Relaxed structures from a DFT study of these cases:
- the reaction ZrBr3* + F* + HBr(g) → ZrBr4* + HF(g) at a top Zr atom (originally bonded to already come out onto the surface, 6.4 Å from its site, and has 6 F) on fluorinated monoclinic ZrO2(-111), with 18.0 F per nm²
- the reaction ZrBr4* → Zr vacancy + ZrBr4(g) at a top Zr atom (originally bonded to already come out onto the surface, 6.4 Å from its site, and has 6 F) on fluorinated monoclinic ZrO2(-111), with 18.0 F per nm²
- the reaction Zr* + 4 F* → Zr vacancy + ZrF4(g) at a top Zr atom (originally bonded to already come out onto the surface, 6.4 Å from its site, and has 6 F) on fluorinated monoclinic ZrO2(-111), with 18.0 F per nm²
- the reaction Zr* + 4 F* + 4 HBr(g) → Zr vacancy + ZrBr4(g) + 4 HF(g) at a top Zr atom (originally bonded to already come out onto the surface, 6.4 Å from its site, and has 6 F) on fluorinated monoclinic ZrO2(-111), with 18.0 F per nm²
- the reaction ZrBr3* + F* + SiBr4(g) → ZrBr4* + SiFBr3(g) at a top Zr atom (originally bonded to already come out onto the surface, 6.4 Å from its site, and has 6 F) on fluorinated monoclinic ZrO2(-111), with 18.0 F per nm²
- the reaction Zr* + 4 F* + 4 SiBr4(g) → Zr vacancy + ZrBr4(g) + 4 SiFBr3(g) at a top Zr atom (originally bonded to already come out onto the surface, 6.4 Å from its site, and has 6 F) on fluorinated monoclinic ZrO2(-111), with 18.0 F per nm²
- a top Zr atom (originally bonded to already come out onto the surface, 6.4 Å from its site, and has 6 F) carrying 3 Br (the surface has 3 F fewer) on fluorinated monoclinic ZrO2(-111), with 18.0 F per nm²
- a top Zr atom (originally bonded to already come out onto the surface, 6.4 Å from its site, and has 6 F) carrying 4 Br (the surface has 4 F fewer) on fluorinated monoclinic ZrO2(-111), with 18.0 F per nm²

They can include metastable forms and reference structures, such as a clean host or a free molecule. Learned potentials proposed many of the starting structures, and made any amorphous part.

A slab (Br4F44O48Zr36), relaxed in r2SCAN+rVV10 with the first 48 atoms held:
132
Lattice="11.9703 0 0 -4.9808 11.1149 0 0 0 30" pbc="T T F"
F 9.416 1.998 6.005
F 3.769 5.708 6.004
F -1.879 9.416 6
F 6.556 1.361 6.582
F 0.907 5.067 6.582
F 7.224 8.771 6.582
F 2.499 2.951 6.812
F 8.819 6.657 6.812
F 3.168 10.36 6.813
F -0.054 2.424 6.918
F 6.268 6.127 6.92
F 0.618 9.832 6.919
F 1.662 0.015 7.116
F 7.983 3.722 7.116
F 2.332 7.427 7.116
F 10.669 0.321 7.457
F 5.018 4.027 7.457
F -0.633 7.733 7.457
Zr 9.733 2.516 7.792
Zr 4.082 6.221 7.793
Zr -1.568 9.925 7.79
O 4.276 0.652 7.855
O -1.375 4.358 7.854
O 4.945 8.062 7.856
Zr 6.382 0.217 8.083
Zr 0.73 3.923 8.081
Zr 7.05 7.628 8.082
Zr 3.832 2.529 8.253
Zr -1.818 6.235 8.253
Zr 4.502 9.94 8.254
F 8.421 0.907 8.529
F 2.77 4.612 8.528
F -2.88 8.319 8.529
Zr 0.496 0.382 8.725
Zr 6.815 4.087 8.724
Zr 1.165 7.793 8.724
F 1.828 2.098 8.913
F 8.149 5.802 8.914
F 2.499 9.507 8.915
O 5.924 2.207 8.965
O 0.273 5.912 8.964
O 6.593 9.617 8.966
O -0.662 2.122 9.224
O 5.658 5.827 9.225
O 0.008 9.533 9.225
O 8.57 3.279 9.473
O 2.92 6.984 9.473
O -2.73 10.69 9.473
O 3.853 2.981 10.217
O -1.776 6.692 10.191
O 4.528 10.404 10.211
O 6.662 0.231 10.528
O 1.014 3.947 10.52
O 7.349 7.684 10.536
O 0.226 0.296 10.802
O 6.542 3.996 10.843
O 0.908 7.719 10.845
Zr 6.235 9.433 11.146
Zr 5.528 2.041 11.177
O -1.435 4.142 11.203
Zr -0.116 5.716 11.18
O 4.916 7.875 11.246
O 4.229 0.478 11.31
Zr -0.283 2.348 11.314
Zr 6.046 6.082 11.306
Zr 0.395 9.779 11.313
Zr 8.609 3.563 11.517
Zr 2.963 7.242 11.531
Zr -2.717 11.011 11.537
O 4.088 5.439 11.586
O -1.563 9.199 11.559
O 9.727 1.735 11.672
Zr -2.81 7.598 11.745
Zr 8.427 0.132 11.768
Zr 2.783 3.861 11.797
O 1.79 1.943 12.038
O 8.114 5.622 11.985
O 2.47 9.314 12.115
O 7.297 1.938 12.384
O 1.684 5.676 12.373
O -3.975 9.447 12.421
O -1.197 6.569 12.699
O 5.131 10.219 12.726
O 4.527 2.893 12.787
F 0.041 3.336 13.165
F -0.241 0.952 13.306
O 0.591 10.359 13.34
O 6.099 6.436 13.355
O 8.711 3.74 13.642
O 3.317 7.44 13.639
O 2.498 0.103 13.731
O -3.265 7.427 13.818
F 0.782 7.681 13.933
O 8.165 0.08 14.017
O 2.446 3.766 14.005
Zr 7.836 5.571 14.089
Zr 2.203 9.228 14.231
Zr 1.358 1.993 14.258
O -1.363 9.053 14.375
Zr 7.925 2.117 14.522
F 6.447 3.894 14.504
Zr 5.326 10.967 14.612
F 0.032 5.396 14.703
Zr 2.036 5.867 14.667
Zr -3.363 9.402 14.652
Zr 4.412 3.474 14.84
Zr -1.254 7.057 14.811
F 6.497 8.869 14.756
Zr -0.664 10.921 14.825
F 5.753 1.494 14.862
O 9.849 1.718 15.045
O 4.109 5.431 14.992
Zr 5.021 7.216 15.023
F 4.144 9.235 15.122
F -4.55 11.039 15.318
F 3.264 1.75 15.361
F 9.441 5.543 15.405
F 6.793 6.223 15.735
O 0.348 2.527 15.787
F 2.354 7.668 15.796
F 0.995 10.034 15.792
F -2.959 8.089 16.12
F -2.14 10.51 16.193
F 1.955 5.027 16.374
F -0.24 7.426 16.382
F 4.853 3.269 16.681
F 4.944 7.493 16.893
Zr 10.866 2.402 17.08
Br 7.911 2.749 17.081
Br 5.022 10.855 17.315
Br -1.229 4.7 18.038
Br 0.391 1.606 18.93

A slab (Br4F44O48Zr36), relaxed in r2SCAN+rVV10 with the first 48 atoms held:
132
Lattice="11.9703 0 0 -4.9808 11.1149 0 0 0 30" pbc="T T F"
F 9.416 1.998 6.005
F 3.769 5.708 6.004
F -1.879 9.416 6
F 6.556 1.361 6.582
F 0.907 5.067 6.582
F 7.224 8.771 6.582
F 2.499 2.951 6.812
F 8.819 6.657 6.812
F 3.168 10.36 6.813
F -0.054 2.424 6.918
F 6.268 6.127 6.92
F 0.618 9.832 6.919
F 1.662 0.015 7.116
F 7.983 3.722 7.116
F 2.332 7.427 7.116
F 10.669 0.321 7.457
F 5.018 4.027 7.457
F -0.633 7.733 7.457
Zr 9.733 2.516 7.792
Zr 4.082 6.221 7.793
Zr -1.568 9.925 7.79
O 4.276 0.652 7.855
O -1.375 4.358 7.854
O 4.945 8.062 7.856
Zr 6.382 0.217 8.083
Zr 0.73 3.923 8.081
Zr 7.05 7.628 8.082
Zr 3.832 2.529 8.253
Zr -1.818 6.235 8.253
Zr 4.502 9.94 8.254
F 8.421 0.907 8.529
F 2.77 4.612 8.528
F -2.88 8.319 8.529
Zr 0.496 0.382 8.725
Zr 6.815 4.087 8.724
Zr 1.165 7.793 8.724
F 1.828 2.098 8.913
F 8.149 5.802 8.914
F 2.499 9.507 8.915
O 5.924 2.207 8.965
O 0.273 5.912 8.964
O 6.593 9.617 8.966
O -0.662 2.122 9.224
O 5.658 5.827 9.225
O 0.008 9.533 9.225
O 8.57 3.279 9.473
O 2.92 6.984 9.473
O -2.73 10.69 9.473
O 3.841 2.984 10.213
O -1.783 6.697 10.195
O 4.548 10.427 10.188
O 6.636 0.258 10.507
O 1.013 3.926 10.516
O 7.358 7.667 10.506
O 0.233 0.278 10.808
O 6.554 4.019 10.838
O 0.896 7.706 10.845
Zr -0.059 5.7 11.129
Zr 6.248 9.414 11.121
Zr 5.496 2.056 11.159
O -1.424 4.161 11.221
O 4.924 7.878 11.207
O 4.221 0.47 11.324
Zr -0.284 2.326 11.312
Zr 6.03 6.085 11.309
Zr 0.379 9.79 11.354
Zr 8.618 3.6 11.514
Zr 2.961 7.244 11.54
O 4.092 5.448 11.574
O -1.569 9.163 11.642
Zr -2.709 10.978 11.591
Zr 8.405 0.162 11.682
O 9.713 1.761 11.661
Zr -2.839 7.572 11.747
Zr 2.785 3.872 11.826
O 8.108 5.655 12.026
O 2.445 9.358 12.008
O 1.801 1.914 12.063
O 7.286 1.982 12.34
O 1.707 5.668 12.347
O -3.997 9.354 12.421
O -1.159 6.579 12.662
O 5.082 10.214 12.673
O 4.52 2.947 12.755
F -0.264 0.9 13.232
F 0.002 3.217 13.168
O 6.083 6.444 13.38
O 0.521 10.239 13.415
O 3.405 7.593 13.591
O 8.669 3.781 13.674
O 2.511 0.017 13.756
O 8.132 0.095 13.899
F 0.896 7.615 13.897
O 2.4 3.709 14.008
O -3.142 7.331 13.979
Zr 7.748 5.584 14.138
Zr 2.25 9.274 14.125
Zr 1.373 1.884 14.234
Zr 7.818 2.103 14.43
F 0.063 5.169 14.428
F 6.409 3.868 14.508
Zr 5.303 10.921 14.508
Zr -1.062 6.95 14.632
F 6.346 8.871 14.584
F 5.71 1.489 14.702
Zr -3.396 9.344 14.745
Zr 4.366 3.428 14.834
O 4.063 5.401 14.937
Zr 1.977 5.773 14.875
O -1.341 8.897 14.866
O 9.765 1.692 14.95
Zr 4.918 7.239 15.114
Zr -0.619 10.844 15.187
F -4.632 11.017 15.196
F 4.066 9.412 15.312
F 3.208 1.748 15.375
O 0.28 2.456 15.784
F 6.646 6.134 15.773
F 1.173 9.728 15.779
F 2.774 7.413 15.887
F 0.361 6.833 16.096
F -2.429 10.569 16.205
Br 9.571 5.313 16.334
F 1.966 4.705 16.441
F 8.18 8.411 16.362
F 4.859 3.332 16.666
Zr 10.622 2.482 16.786
F 4.852 0.359 16.904
F 5.128 7.722 16.936
Br 7.755 2.437 17.073
Br 5.496 11.096 17.468
Br -0.809 3.417 19.031

A slab (Br4F44O48Zr36), relaxed in r2SCAN+rVV10 with the first 48 atoms held:
132
Lattice="11.9703 0 0 -4.9808 11.1149 0 0 0 30" pbc="T T F"
F 9.416 1.998 6.005
F 3.769 5.708 6.004
F -1.879 9.416 6
F 6.556 1.361 6.582
F 0.907 5.067 6.582
F 7.224 8.771 6.582
F 2.499 2.951 6.812
F 8.819 6.657 6.812
F 3.168 10.36 6.813
F -0.054 2.424 6.918
F 6.268 6.127 6.92
F 0.618 9.832 6.919
F 1.662 0.015 7.116
F 7.983 3.722 7.116
F 2.332 7.427 7.116
F 10.669 0.321 7.457
F 5.018 4.027 7.457
F -0.633 7.733 7.457
Zr 9.733 2.516 7.792
Zr 4.082 6.221 7.793
Zr -1.568 9.925 7.79
O 4.276 0.652 7.855
O -1.375 4.358 7.854
O 4.945 8.062 7.856
Zr 6.382 0.217 8.083
Zr 0.73 3.923 8.081
Zr 7.05 7.628 8.082
Zr 3.832 2.529 8.253
Zr -1.818 6.235 8.253
Zr 4.502 9.94 8.254
F 8.421 0.907 8.529
F 2.77 4.612 8.528
F -2.88 8.319 8.529
Zr 0.496 0.382 8.725
Zr 6.815 4.087 8.724
Zr 1.165 7.793 8.724
F 1.828 2.098 8.913
F 8.149 5.802 8.914
F 2.499 9.507 8.915
O 5.924 2.207 8.965
O 0.273 5.912 8.964
O 6.593 9.617 8.966
O -0.662 2.122 9.224
O 5.658 5.827 9.225
O 0.008 9.533 9.225
O 8.57 3.279 9.473
O 2.92 6.984 9.473
O -2.73 10.69 9.473
O 3.852 2.972 10.216
O -1.772 6.708 10.186
O 4.527 10.414 10.199
O 6.652 0.237 10.533
O 1.02 3.934 10.515
O 7.344 7.671 10.518
O 0.231 0.3 10.798
O 6.551 4.005 10.844
O 0.904 7.716 10.846
Zr 6.217 9.434 11.13
Zr 5.53 2.047 11.177
O -1.43 4.151 11.193
Zr -0.094 5.705 11.159
O 4.917 7.872 11.249
O 4.233 0.472 11.34
Zr -0.28 2.339 11.313
Zr 6.043 6.08 11.311
Zr 0.404 9.778 11.34
Zr 8.616 3.574 11.52
Zr 2.961 7.242 11.531
Zr -2.706 11.011 11.54
O 4.09 5.437 11.579
O -1.563 9.191 11.64
O 9.729 1.751 11.665
Zr -2.822 7.583 11.722
Zr 8.426 0.146 11.759
Zr 2.79 3.857 11.803
O 8.125 5.638 12.003
O 1.807 1.921 12.054
O 2.478 9.322 12.086
O 7.302 1.957 12.377
O 1.686 5.673 12.36
O -3.994 9.431 12.366
O -1.189 6.57 12.674
O 5.116 10.247 12.695
O 4.535 2.91 12.777
F 0.041 3.326 13.147
F -0.242 0.946 13.293
O 6.11 6.423 13.363
O 0.559 10.25 13.379
O 3.319 7.433 13.627
O 8.719 3.761 13.657
O 2.479 0.062 13.832
O -3.223 7.434 13.867
F 0.772 7.662 13.943
O 8.16 0.093 13.989
O 2.446 3.764 13.994
Zr 7.833 5.57 14.116
Zr 2.207 9.225 14.215
Zr 1.341 1.993 14.273
Zr 7.923 2.123 14.526
F 6.448 3.903 14.508
F 0.048 5.333 14.633
F 6.394 8.884 14.574
Zr -3.47 9.4 14.553
Zr 5.296 10.97 14.603
Zr 2.04 5.847 14.68
Zr -1.198 7.025 14.733
O -1.453 9.057 14.744
F 5.752 1.508 14.826
Zr 4.409 3.465 14.84
O 9.844 1.724 15.038
O 4.112 5.424 14.99
Zr 5.004 7.22 15.031
Zr -0.639 10.926 14.957
F 4.121 9.244 15.139
F -4.591 11.055 15.32
F 3.229 1.774 15.361
F 9.44 5.63 15.461
F 6.795 6.251 15.744
O 0.33 2.551 15.781
F 2.375 7.622 15.793
F 1.175 10.063 15.782
F -3.594 8.697 16.324
F 1.952 4.985 16.372
F -0.24 7.229 16.372
F 4.865 3.272 16.674
F -1.169 10.811 16.77
F 4.942 7.504 16.896
Zr 10.866 2.378 17.097
Br 7.892 2.743 17.075
Br 4.988 10.861 17.312
Br -1.263 4.65 18.094
Br 0.431 1.559 18.892

A slab (Br4F44O48Zr36), relaxed in r2SCAN+rVV10 with the first 48 atoms held:
132
Lattice="11.9703 0 0 -4.9808 11.1149 0 0 0 30" pbc="T T F"
F 9.416 1.998 6.005
F 3.769 5.708 6.004
F -1.879 9.416 6
F 6.556 1.361 6.582
F 0.907 5.067 6.582
F 7.224 8.771 6.582
F 2.499 2.951 6.812
F 8.819 6.657 6.812
F 3.168 10.36 6.813
F -0.054 2.424 6.918
F 6.268 6.127 6.92
F 0.618 9.832 6.919
F 1.662 0.015 7.116
F 7.983 3.722 7.116
F 2.332 7.427 7.116
F 10.669 0.321 7.457
F 5.018 4.027 7.457
F -0.633 7.733 7.457
Zr 9.733 2.516 7.792
Zr 4.082 6.221 7.793
Zr -1.568 9.925 7.79
O 4.276 0.652 7.855
O -1.375 4.358 7.854
O 4.945 8.062 7.856
Zr 6.382 0.217 8.083
Zr 0.73 3.923 8.081
Zr 7.05 7.628 8.082
Zr 3.832 2.529 8.253
Zr -1.818 6.235 8.253
Zr 4.502 9.94 8.254
F 8.421 0.907 8.529
F 2.77 4.612 8.528
F -2.88 8.319 8.529
Zr 0.496 0.382 8.725
Zr 6.815 4.087 8.724
Zr 1.165 7.793 8.724
F 1.828 2.098 8.913
F 8.149 5.802 8.914
F 2.499 9.507 8.915
O 5.924 2.207 8.965
O 0.273 5.912 8.964
O 6.593 9.617 8.966
O -0.662 2.122 9.224
O 5.658 5.827 9.225
O 0.008 9.533 9.225
O 8.57 3.279 9.473
O 2.92 6.984 9.473
O -2.73 10.69 9.473
O 3.846 2.953 10.2
O -1.815 6.651 10.213
O 4.528 10.389 10.202
O 6.677 0.235 10.541
O 1.001 3.95 10.532
O 7.343 7.633 10.585
O 0.225 0.3 10.832
O 6.554 4.003 10.823
O 0.899 7.708 10.84
Zr 5.555 2.016 11.132
Zr -0.132 5.749 11.161
Zr 6.235 9.438 11.169
O 4.247 0.467 11.279
Zr -0.26 2.357 11.285
O -1.404 4.144 11.33
O 4.914 7.872 11.274
Zr 0.388 9.781 11.345
Zr 6.038 6.069 11.365
Zr 8.617 3.544 11.487
Zr 2.977 7.264 11.501
O 9.751 1.745 11.613
O 4.059 5.444 11.578
O -1.569 9.148 11.58
Zr -2.692 10.977 11.564
Zr 8.474 0.141 11.784
Zr 2.796 3.831 11.777
Zr -2.837 7.573 11.828
O 1.739 1.919 12.082
O 8.091 5.56 12.112
O 2.465 9.306 12.064
O 7.349 1.99 12.343
O 1.667 5.683 12.364
O -3.966 9.406 12.384
O 4.544 2.955 12.673
O -1.161 6.561 12.731
O 5.162 10.297 12.7
F -0.228 2.713 13.374
O 6.016 6.403 13.423
O 0.464 10.149 13.389
O 2.703 0.079 13.656
F 8.844 3.703 13.683
O 3.262 7.413 13.657
O 2.455 3.743 13.92
O -3.261 7.428 13.931
O 8.076 0 13.963
F 0.764 7.584 14.133
Zr 7.698 5.546 14.203
Zr 2.139 9.233 14.161
Zr 1.418 1.758 14.313
O 0.189 0.133 14.382
Zr 2.106 5.758 14.45
O 5.646 1.407 14.642
Zr 7.527 2.005 14.571
O 6.561 3.843 14.553
F 6.239 8.815 14.635
Zr 4.57 3.348 14.691
Zr -3.541 9.48 14.674
F 9.709 1.696 14.806
Zr -1.254 6.997 14.833
O -1.481 8.995 14.847
Zr 5.23 10.851 14.761
F 0.18 5.283 14.852
O 4.059 5.303 15.099
Zr -0.674 10.908 15.091
Zr 4.876 7.164 15.238
F 3.275 1.836 15.362
F 3.923 9.195 15.354
F 9.388 5.509 15.456
F 6.706 6.274 15.836
F 1.073 9.808 15.799
F 0.772 2.557 15.91
F 2.475 7.1 15.944
F -2.666 10.858 16.036
F -3.824 8.555 16.316
F -0.52 7.086 16.585
F 5.632 10.684 16.606
F 4.931 3.147 16.72
F 4.689 0.457 17.004
Br 7.771 1.687 17.14
F 4.89 7.473 17.086
Zr 5.085 1.958 18.519
Br 2.674 2.189 19.026
Br 6.081 3.973 19.593
Br 5.901 0.164 20.029

A slab (Br4F44O48Zr36), relaxed in r2SCAN+rVV10 with the first 48 atoms held:
132
Lattice="11.9703 0 0 -4.9808 11.1149 0 0 0 30" pbc="T T F"
F 9.416 1.998 6.005
F 3.769 5.708 6.004
F -1.879 9.416 6
F 6.556 1.361 6.582
F 0.907 5.067 6.582
F 7.224 8.771 6.582
F 2.499 2.951 6.812
F 8.819 6.657 6.812
F 3.168 10.36 6.813
F -0.054 2.424 6.918
F 6.268 6.127 6.92
F 0.618 9.832 6.919
F 1.662 0.015 7.116
F 7.983 3.722 7.116
F 2.332 7.427 7.116
F 10.669 0.321 7.457
F 5.018 4.027 7.457
F -0.633 7.733 7.457
Zr 9.733 2.516 7.792
Zr 4.082 6.221 7.793
Zr -1.568 9.925 7.79
O 4.276 0.652 7.855
O -1.375 4.358 7.854
O 4.945 8.062 7.856
Zr 6.382 0.217 8.083
Zr 0.73 3.923 8.081
Zr 7.05 7.628 8.082
Zr 3.832 2.529 8.253
Zr -1.818 6.235 8.253
Zr 4.502 9.94 8.254
F 8.421 0.907 8.529
F 2.77 4.612 8.528
F -2.88 8.319 8.529
Zr 0.496 0.382 8.725
Zr 6.815 4.087 8.724
Zr 1.165 7.793 8.724
F 1.828 2.098 8.913
F 8.149 5.802 8.914
F 2.499 9.507 8.915
O 5.924 2.207 8.965
O 0.273 5.912 8.964
O 6.593 9.617 8.966
O -0.662 2.122 9.224
O 5.658 5.827 9.225
O 0.008 9.533 9.225
O 8.57 3.279 9.473
O 2.92 6.984 9.473
O -2.73 10.69 9.473
O 3.829 2.943 10.215
O -1.815 6.656 10.198
O 4.534 10.383 10.206
O 6.652 0.256 10.537
O 0.984 3.873 10.52
O 7.361 7.642 10.543
O 0.244 0.31 10.819
O 6.556 3.993 10.824
O 0.87 7.716 10.826
Zr 5.531 2.031 11.132
Zr -0.072 5.72 11.135
Zr 6.22 9.417 11.131
O 4.949 7.86 11.243
Zr -0.282 2.345 11.282
Zr 0.406 9.76 11.346
O 4.233 0.464 11.354
O -1.399 4.145 11.354
Zr 6.041 6.063 11.365
Zr 8.619 3.549 11.481
Zr 2.961 7.234 11.549
Zr -2.684 10.962 11.53
O 9.723 1.742 11.556
O 4.114 5.421 11.589
O -1.59 9.158 11.61
Zr 8.435 0.14 11.768
Zr 2.783 3.898 11.833
Zr -2.865 7.561 11.771
O 2.467 9.308 11.988
O 8.09 5.574 12.11
O 1.752 1.868 12.182
O 1.707 5.671 12.161
O 7.339 1.989 12.364
O -3.993 9.425 12.366
O 4.517 2.939 12.697
O -1.196 6.598 12.667
O 5.239 10.357 12.72
F -0.28 2.603 13.381
O 6.025 6.37 13.448
O 0.508 10.1 13.371
O 3.512 7.631 13.572
F 8.87 3.719 13.657
O -3.269 7.43 13.917
O -2.349 11.1 13.876
O 3.106 11.071 13.871
O 2.461 3.712 13.973
F 0.801 7.611 13.967
Zr 2.226 9.141 14.148
Zr 7.715 5.505 14.232
Zr 1.422 1.795 14.282
F 0.129 5.116 14.289
O 6.509 3.829 14.392
Zr 7.565 2 14.543
O 0.197 0.166 14.6
F 9.722 1.622 14.593
Zr -1.108 6.945 14.636
Zr -3.52 9.419 14.576
O 5.622 1.407 14.691
Zr 4.576 3.277 14.687
F 6.268 8.826 14.724
Zr 5.226 10.783 14.694
O -1.498 8.899 14.976
Zr 4.771 7.019 15.148
Zr -0.545 10.84 15.054
O 4.001 5.153 15.309
F -2.458 5.583 15.413
F 3.22 1.789 15.492
Zr 1.803 5.16 15.535
F 3.946 9.298 15.468
F 0.865 3.049 15.774
F 6.755 6.262 15.837
F 2.538 7.116 15.768
F 1.134 9.715 15.792
F 8.346 3.106 16.15
F 0.133 6.444 16.235
F 7.583 0.793 16.27
F -3.796 9.435 16.453
F -0.967 10.864 16.906
F 4.905 7.516 16.975
F 2.076 4.671 17.317
Br 10.327 0.511 17.422
Br 5.578 3.059 17.516
Zr 8.031 1.963 17.977
Br 9.18 3.749 19.247
Br 7.17 0.402 19.682

A slab (Br4F44O48Zr36), relaxed in r2SCAN+rVV10 with the first 48 atoms held:
132
Lattice="11.9703 0 0 -4.9808 11.1149 0 0 0 30" pbc="T T F"
F 9.416 1.998 6.005
F 3.769 5.708 6.004
F -1.879 9.416 6
F 6.556 1.361 6.582
F 0.907 5.067 6.582
F 7.224 8.771 6.582
F 2.499 2.951 6.812
F 8.819 6.657 6.812
F 3.168 10.36 6.813
F -0.054 2.424 6.918
F 6.268 6.127 6.92
F 0.618 9.832 6.919
F 1.662 0.015 7.116
F 7.983 3.722 7.116
F 2.332 7.427 7.116
F 10.669 0.321 7.457
F 5.018 4.027 7.457
F -0.633 7.733 7.457
Zr 9.733 2.516 7.792
Zr 4.082 6.221 7.793
Zr -1.568 9.925 7.79
O 4.276 0.652 7.855
O -1.375 4.358 7.854
O 4.945 8.062 7.856
Zr 6.382 0.217 8.083
Zr 0.73 3.923 8.081
Zr 7.05 7.628 8.082
Zr 3.832 2.529 8.253
Zr -1.818 6.235 8.253
Zr 4.502 9.94 8.254
F 8.421 0.907 8.529
F 2.77 4.612 8.528
F -2.88 8.319 8.529
Zr 0.496 0.382 8.725
Zr 6.815 4.087 8.724
Zr 1.165 7.793 8.724
F 1.828 2.098 8.913
F 8.149 5.802 8.914
F 2.499 9.507 8.915
O 5.924 2.207 8.965
O 0.273 5.912 8.964
O 6.593 9.617 8.966
O -0.662 2.122 9.224
O 5.658 5.827 9.225
O 0.008 9.533 9.225
O 8.57 3.279 9.473
O 2.92 6.984 9.473
O -2.73 10.69 9.473
O 3.833 2.959 10.198
O -1.827 6.645 10.201
O 4.536 10.369 10.209
O 6.662 0.253 10.517
O 0.965 3.877 10.495
O 7.363 7.64 10.565
O 0.239 0.301 10.825
O 6.554 3.996 10.821
O 0.865 7.721 10.822
Zr 5.547 2.017 11.097
Zr -0.088 5.72 11.12
Zr 6.24 9.416 11.143
O 4.235 0.467 11.286
Zr -0.291 2.342 11.283
O 4.946 7.864 11.258
Zr 0.381 9.77 11.346
O -1.399 4.133 11.403
Zr 6.035 6.064 11.369
Zr 8.605 3.545 11.499
Zr 2.951 7.239 11.549
O 9.709 1.743 11.557
O 4.107 5.424 11.599
O -1.584 9.153 11.602
Zr -2.687 10.964 11.551
Zr 8.431 0.151 11.745
Zr 2.753 3.901 11.786
Zr -2.869 7.573 11.803
O 2.422 9.32 12.007
O 1.728 1.897 12.147
O 8.086 5.559 12.136
O 1.697 5.67 12.135
O 7.318 1.995 12.371
O -3.978 9.421 12.409
O 4.505 2.924 12.638
O -1.19 6.589 12.658
O 5.261 10.379 12.717
F -0.315 2.443 13.412
O 0.466 10.205 13.407
O 6.009 6.356 13.455
O 3.483 7.641 13.57
O 2.712 0.062 13.731
F 8.863 3.671 13.718
O 3.132 11.093 13.816
O 2.453 3.696 13.928
O -3.242 7.419 13.925
F 0.804 7.633 13.92
Zr 2.199 9.17 14.132
Zr 7.714 5.519 14.249
Zr 1.461 1.743 14.265
F 0.146 5.088 14.269
O 6.519 3.811 14.398
Zr 7.566 1.967 14.612
Zr 4.578 3.276 14.555
Zr -1.092 6.912 14.62
O 0.235 0.105 14.684
F 6.219 8.818 14.698
Zr -3.484 9.416 14.729
Zr 5.235 10.758 14.68
O 5.632 1.425 14.783
F 9.705 1.605 14.849
O -1.415 8.874 14.915
Zr 4.744 7 15.141
Zr -0.599 10.829 15.109
O 4.01 5.094 15.329
F -2.448 5.554 15.412
F 3.903 9.284 15.436
F 3.282 1.864 15.496
Zr 1.808 5.097 15.541
F 0.905 3.014 15.765
F 6.689 6.197 15.843
F 2.539 7.05 15.759
F 1.02 9.612 15.794
F 7.689 0.422 16.122
F -2.453 10.729 16.147
F 0.149 6.406 16.219
F 8.104 8.586 16.392
F 4.881 7.523 16.96
Br 7.911 3.133 17.062
F 2.062 4.645 17.339
Br 10.373 0.046 17.528
Br 5.063 0.593 17.834
Zr 7.752 0.405 18.197
Br 2.572 9.168 18.936
F 7.947 1.378 19.786
